Relaxed structures: amorphous Si oxynitride with 37% N

A learned potential made each cell by melting and quenching, and set its density. DFT then relaxed only the atoms.

A cell of the glass (N18O31Si29), relaxed in r2SCAN:
78
Lattice="9.9767 0 0 0 9.9767 0 0 0 9.9767" pbc="T T T"
Si 3.522 2.99 0.061
Si 8.395 5.918 0.097
O 4.305 4.411 0.28
Si 7.976 1.354 0.553
N 3.167 8.704 0.66
Si 9.019 8.727 0.892
O 8.314 7.262 0.986
Si 4.83 8.374 1.016
O 3.887 1.915 1.235
O 1.647 5.632 1.173
O 8.512 4.803 1.253
O 8.05 9.965 1.433
O 4.962 6.795 1.495
Si 4.763 5.209 1.636
N 0.525 8.783 1.561
O 7.794 2.493 1.719
Si 2.056 8.74 2.085
O 5.139 9.578 2.093
Si 7.695 4.029 2.379
N 5.99 4.301 2.36
Si 4.212 0.874 2.542
O 3.552 4.823 2.762
Si 2.073 5.687 2.767
N 2.727 0.173 3.136
N 2.454 7.321 3.244
N 5.128 1.852 3.725
Si 5.204 3.587 3.718
O 1.009 4.864 3.709
N 8.202 4.625 4.016
O 0.388 1.059 4.384
Si 1.879 0.436 4.618
O 6.408 9.621 4.732
Si 9.774 4.554 4.81
O 6.625 6.952 4.855
Si 2.751 7.69 4.948
Si 6.218 1.225 5.036
N 5.543 4.327 5.094
Si 6.884 5.323 5.088
O 7.777 1.736 5.178
N 1.522 8.872 5.33
O 4.123 8.47 5.527
Si 9.371 1.612 5.567
O 9.893 3.149 5.648
Si 7.01 8.362 5.586
O 8.637 8.408 5.555
O 2.74 1.405 5.748
O 2.854 6.306 5.836
O 9.974 5.594 6.046
Si 0.072 8.8 6.254
N 5.434 1.604 6.565
O 7.368 5.365 6.672
N 9.695 0.48 6.88
Si 3.791 1.36 6.984
Si 4.541 8.64 7.126
N 6.301 8.646 7.206
Si 3.343 6.106 7.426
O 0.392 7.66 7.385
O 4.823 5.439 7.611
Si 0.438 6.039 7.551
N 3.786 0.003 7.934
Si 6.382 5.098 7.923
N 1.978 5.402 8.127
N 3.511 7.645 8.092
Si 5.912 2.093 8.166
O 6.551 3.533 8.328
O 4.127 2.457 8.504
Si 9.765 0.28 8.609
Si 6.935 9.247 8.775
O 1.328 9.74 8.882
Si 2.774 8.985 8.972
N 9.751 5.504 9.088
N 8.637 9.032 9.093
N 6.734 1.025 9.188
O 7.004 5.865 9.212
O 9.347 1.551 9.591
Si 1.349 4.941 9.677
O 5.892 8.513 9.791
O 1.951 3.383 9.89

A cell of the glass (N18O31Si29), relaxed in r2SCAN:
78
Lattice="9.9767 0 0 0 9.9767 0 0 0 9.9767" pbc="T T T"
Si 3.236 9.689 0.173
Si 9.668 5.574 0.315
O 3.89 8.292 0.711
O 2.815 3.899 0.798
O 8.325 6.15 0.976
Si 4.258 6.742 1.023
O 7.675 8.609 1.13
O 8.379 1.342 1.28
Si 6.941 2.142 1.396
O 3.382 0.731 1.451
O 0.735 5.217 1.51
O 5.792 6.722 1.564
Si 7.341 7.143 1.77
N 6.145 0.717 1.961
Si 2.202 4.733 2.043
Si 7.751 9.964 1.992
O 3.233 6.029 2.098
Si 4.575 0.745 2.588
O 6.889 3.2 2.66
O 7.688 7.243 3.335
N 4.558 2.209 3.538
N 2.021 3.719 3.46
N 8.548 9.748 3.482
O 4.312 9.502 3.623
O 9.603 2.251 3.728
Si 6.122 2.76 4.057
O 9.508 4.816 4.105
Si 0.47 3.526 4.234
Si 3.093 2.615 4.345
Si 8.405 8.283 4.416
O 2.374 1.133 4.482
Si 8.745 1.122 4.518
O 2.324 8.456 4.828
Si 3.245 9.756 4.821
N 9.848 7.373 4.852
N 7.186 1.764 5.053
O 5.657 3.935 5.079
Si 9.113 5.862 5.263
O 7.493 5.778 5.571
O 0.737 3.35 5.825
Si 1.267 7.716 5.777
N 7.66 8.599 5.819
O 9.571 0.71 5.855
N 3.284 3.124 6.038
O 4.021 0.052 6.212
Si 4.785 3.838 6.432
O 1.806 6.301 6.413
Si 6.984 1.49 6.753
Si 1.804 3.058 7.011
O 4.821 5.339 7.044
N 9.389 5.561 6.96
O 5.639 2.445 7.233
Si 7.695 5.779 7.207
O 1.303 8.559 7.183
Si 7.599 8.694 7.434
Si 9.644 0.954 7.476
N 6.435 0.059 7.569
Si 4.772 9.574 7.566
O 1.139 1.699 7.729
N 8.334 2.082 7.713
Si 0.926 5.737 7.693
O 4.433 8.001 7.781
O 7.117 4.463 7.967
N 6.867 7.072 8.024
Si 5.143 6.569 8.117
N 1.866 4.374 8.182
N 9.153 9.384 8.279
O 4.053 3.216 8.735
Si 0.622 8.465 8.677
Si 7.891 3.328 8.828
N 4.25 0.524 8.949
Si 5.141 2.04 8.891
N 0.5 6.707 9.122
Si 3.202 4.463 9.305
N 4.21 5.892 9.476
O 9.095 4.123 9.628
O 1.716 9.289 9.637
N 6.522 2.639 9.791

A cell of the glass (N18O31Si29), relaxed in r2SCAN:
78
Lattice="9.9767 0 0 0 9.9767 0 0 0 9.9767" pbc="T T T"
O 7.518 6.711 0.173
O 4.268 0.071 0.327
O 1.35 0.898 0.286
Si 0.777 6.476 0.312
O 8.879 1.88 0.513
Si 5.187 1.459 0.552
N 4.695 4.709 0.686
O 2.178 5.829 0.712
Si 1.027 9.329 0.683
O 9.438 9.25 1.145
O 4.231 7.468 1.181
Si 3.658 5.964 1.308
N 6.484 0.941 1.527
Si 3.853 9.015 1.539
O 9.696 6.398 1.554
Si 8.092 6.693 1.645
Si 7.971 1.661 1.862
N 4.391 2.209 1.925
N 2.169 9.044 1.968
Si 4.51 3.841 2.2
O 7.827 3.208 2.342
N 7.577 8.085 2.589
N 7.27 5.701 2.742
Si 8.874 9.151 2.651
N 3.609 5.203 2.85
O 4.65 9.462 2.882
Si 5.224 1.01 3.013
N 8.767 0.789 3.149
Si 7.24 4.202 3.416
O 0.105 8.533 3.562
Si 1.598 9.185 3.605
Si 6.946 7.017 3.79
N 5.524 3.937 3.862
O 6.434 1.498 4.046
N 1.302 0.792 4.347
Si 4.499 5.385 4.274
O 5.419 6.726 4.349
N 4.108 1.524 4.587
Si 9.544 0.854 4.682
O 2.465 8.306 4.671
O 7.985 4.228 4.837
Si 5.467 2.444 4.962
O 7.955 7.083 5.046
Si 2.624 1.317 5.4
O 3.671 5.05 5.606
N 9.102 2.038 5.879
N 8.964 9.574 5.873
Si 8.025 3.312 6.149
Si 7.969 8.232 6.18
O 6.394 8.7 6.161
O 2.594 2.671 6.301
Si 2.433 8.54 6.298
N 6.307 2.783 6.428
O 2.456 0.156 6.557
Si 2.864 4.19 6.742
O 1.347 4.715 6.913
O 1.122 7.771 6.896
O 3.853 8.039 6.906
Si 8.853 0.806 7.068
Si 5.242 8.78 7.299
O 8.68 4.118 7.393
O 5.04 0.405 7.553
N 8.369 7.505 7.699
Si 6.039 1.674 7.755
O 7.499 0.994 7.939
Si 0.191 4.407 8.024
O 3.777 4.328 8.077
Si 0.116 7.415 8.136
O 9.945 0.752 8.235
O 6.232 5.317 8.428
O 5.839 7.925 8.541
Si 7.003 6.793 8.649
N 0.129 5.845 8.865
O 0.63 3.18 8.989
Si 5.102 4.251 9.046
N 5.498 2.518 9.156
Si 0.177 1.725 9.524
N 0.963 8.042 9.548

A cell of the glass (N18O31Si29), relaxed in r2SCAN:
78
Lattice="9.9767 0 0 0 9.9767 0 0 0 9.9767" pbc="T T T"
Si 9.553 4.526 0.034
O 0.306 5.957 0.208
O 2.314 0.684 0.31
Si 4.319 6.515 0.434
O 3.535 2.701 0.547
O 9.104 9.208 0.675
Si 6.321 1.421 0.83
O 6.056 3.016 0.963
Si 4.636 3.758 1.054
N 2.745 6.781 1.1
Si 7.847 8.293 1.119
O 9.331 3.784 1.491
O 8.073 6.652 1.567
O 5.301 6.574 1.748
Si 2.055 0.67 1.964
O 0.602 1.396 2.056
O 6.527 0.988 2.414
Si 0.329 2.942 2.479
O 1.737 3.766 2.521
N 4.334 4.258 2.702
Si 2.418 7.442 2.676
N 7.309 8.541 2.796
N 3.195 1.562 2.944
N 2.417 9.186 2.896
Si 7.466 6.889 3.052
Si 4.805 5.86 3.164
O 0.977 6.79 3.189
Si 3.066 3.242 3.333
Si 6.493 9.812 3.559
O 3.547 6.755 3.677
O 4.93 9.454 3.863
Si 3.491 0.218 3.955
N 6.287 6.072 4.048
O 9.897 2.856 4.064
O 8.596 6.517 4.351
Si 0.299 6.39 4.582
N 2.673 3.353 4.996
O 7.074 0.101 5.084
Si 0.927 3.413 5.238
O 0.495 4.978 5.29
Si 7.233 6.291 5.489
N 3.346 0.732 5.639
O 0.658 7.439 5.709
O 7.077 7.705 6.2
Si 2.817 2.281 6.384
O 7.614 5.142 6.508
N 3.309 8.014 6.538
Si 6.966 9.333 6.553
N 1.091 2.466 6.659
Si 3.848 9.602 6.83
Si 1.63 7.743 6.946
O 4.381 5.468 7.204
O 8.577 2.857 7.422
N 5.46 9.53 7.372
O 0.975 9.072 7.489
O 8.092 9.76 7.617
Si 7.625 4.1 7.798
Si 3.738 6.87 7.756
N 3.649 2.695 7.913
O 6.103 3.638 7.95
Si 0.051 2.373 8.037
O 2.994 0.255 8.215
Si 4.59 4.164 8.2
N 2.066 6.59 8.188
N 0.033 0.912 8.897
Si 1.356 9.81 8.931
O 0.497 3.564 9.087
N 4.561 7.602 9.104
Si 5.502 9.1 9.093
O 8.175 4.782 9.164
Si 8.445 0.057 9.278
Si 3.629 1.509 9.379
N 6.993 8.745 9.733
N 4.511 4.927 9.782
Si 1.553 6.9 9.813
N 5.035 0.622 9.904
O 7.663 1.362 9.918
O 1.296 8.488 9.88

A cell of the glass (N18O31Si29), relaxed in r2SCAN:
78
Lattice="9.9767 0 0 0 9.9767 0 0 0 9.9767" pbc="T T T"
N 3.706 3.956 0.002
O 7.772 7.506 0.069
O 2.755 8.686 0.063
O 2.888 1.271 0.378
Si 6.647 4.36 0.372
O 8.195 4.9 0.392
Si 8.853 6.387 0.523
Si 8.74 0.671 0.708
N 0.451 0.179 0.95
O 1.279 3.204 1.171
O 8.85 2.151 1.407
O 4.354 7.24 1.429
N 7.448 9.77 1.487
Si 3.697 0.938 1.955
N 6.111 4.499 2.037
O 9.28 6.618 2.064
Si 0.12 2.843 2.24
N 4.853 9.706 2.386
O 4.044 2.421 2.501
Si 0.918 0.239 2.679
O 2.507 0.183 2.674
Si 6.442 0.329 2.742
O 6.445 1.943 2.949
Si 4.409 8.011 2.882
Si 5.429 3.219 2.965
O 9.657 4.166 2.98
O 0.5 8.772 3.278
Si 9.344 5.683 3.382
N 0.707 1.788 3.512
Si 6.275 5.524 3.526
O 2.981 7.812 3.75
N 5.752 7.263 3.799
O 7.836 5.595 3.996
O 6.779 9.762 4.216
Si 1.395 7.813 4.27
N 5.36 4.268 4.376
N 0.716 6.174 4.386
Si 1.543 2.451 5.047
Si 6.634 8.342 4.957
N 2.697 3.872 5.118
O 8.181 7.893 5.22
Si 1.386 4.989 5.573
Si 4.271 4.402 5.73
N 1.003 8.634 5.779
O 2.118 1.139 5.883
N 0.441 3.502 5.92
O 4.024 6.031 6.016
Si 9.298 8.505 6.239
O 5.981 8.748 6.435
O 8.817 0.036 6.575
Si 2.009 9.685 6.724
N 1.633 6.042 7.001
O 7.001 1.932 7.13
Si 3.176 6.886 7.146
N 3.404 8.682 7.054
N 4.811 3.856 7.343
O 9.282 7.471 7.481
Si 0.218 3.378 7.614
Si 4.968 9.337 7.607
Si 8.242 1.046 7.698
O 4.84 1.003 7.845
O 9.451 4.794 7.896
Si 5.699 2.466 7.976
Si 0.213 6.232 8.001
O 9.34 2.132 8.108
O 1.435 0.108 8.247
O 1.568 3.136 8.52
N 3.756 6.514 8.691
Si 4.431 4.894 8.847
N 8.03 0.195 9.155
N 5.436 8.73 9.221
O 5.89 5.414 9.396
O 6.35 2.917 9.49
O 0.252 6.501 9.612
Si 1.8 9.966 9.832
Si 2.356 3.106 9.946
Si 4.11 7.739 9.859
Si 7.034 8.953 9.931

A cell of the glass (N18O31Si29), relaxed in r2SCAN:
78
Lattice="9.9767 0 0 0 9.9767 0 0 0 9.9767" pbc="T T T"
O 8.586 2.027 0.004
Si 3.827 8.364 0.16
N 1.195 6.103 0.304
Si 4.931 3.031 0.425
O 8.502 5.171 0.62
Si 2.841 5.509 0.604
Si 1.073 7.829 0.634
O 6.296 3.836 0.743
O 7.232 0.054 0.786
Si 6.791 8.473 0.851
O 5.183 8.626 0.98
N 2.533 8.518 1.32
Si 7.132 4.972 1.522
O 9.768 8.138 1.588
O 4.733 2.171 1.852
O 5.794 5.871 1.989
O 2.809 5.249 2.221
N 7.235 7.857 2.416
N 0.995 1.331 2.782
Si 9.899 2.494 2.967
O 7.78 4.774 2.989
Si 8.867 8.02 2.958
Si 3.046 8.696 2.989
Si 4.83 1.192 3.077
Si 5.848 7.057 3.129
O 8.385 2.08 3.271
N 0.364 4.091 3.324
O 4.405 7.822 3.274
N 3.438 0.37 3.468
Si 2.113 4.468 3.486
O 2.915 3.06 3.744
O 8.78 9.456 3.726
Si 2.196 1.551 3.887
O 1.822 8.22 3.947
Si 9.011 5.072 3.994
N 9.553 6.752 3.997
Si 7.873 0.756 4.105
N 6.114 0.987 4.093
O 6.182 6.626 4.664
N 2.153 5.562 4.775
Si 1.139 6.983 4.78
O 8.52 4.549 5.431
O 1.786 1.573 5.466
N 7.84 0.888 5.794
Si 6.22 1.507 5.838
O 6.237 3.13 5.882
Si 5.828 6.647 6.265
Si 2.704 5.904 6.388
O 4.202 6.575 6.425
N 1.41 7.076 6.514
Si 7.428 4.072 6.617
O 5.07 0.864 6.803
O 9.439 8.876 6.929
Si 1.664 1.166 7.041
O 2.009 9.566 7.03
Si 8.748 0.372 7.135
O 6.677 7.842 7.066
N 6.658 5.49 7.22
O 2.647 4.664 7.422
Si 0.946 8.417 7.461
N 0.085 1.381 7.658
N 8.078 3.272 7.851
N 2.838 1.949 8.079
Si 7.466 6.763 8.122
O 7.59 0.299 8.272
Si 4.341 0.99 8.292
O 9.04 6.272 8.39
Si 9.364 2.668 8.614
Si 2.386 3.555 8.613
O 3.94 9.462 8.913
N 0.646 3.795 9.054
O 0.941 8.425 9.096
N 5.5 1.79 9.331
Si 9.799 5.31 9.548
Si 7.223 1.196 9.57
O 7.114 7.471 9.586
N 3.475 3.965 9.934
O 3.736 6.729 9.856
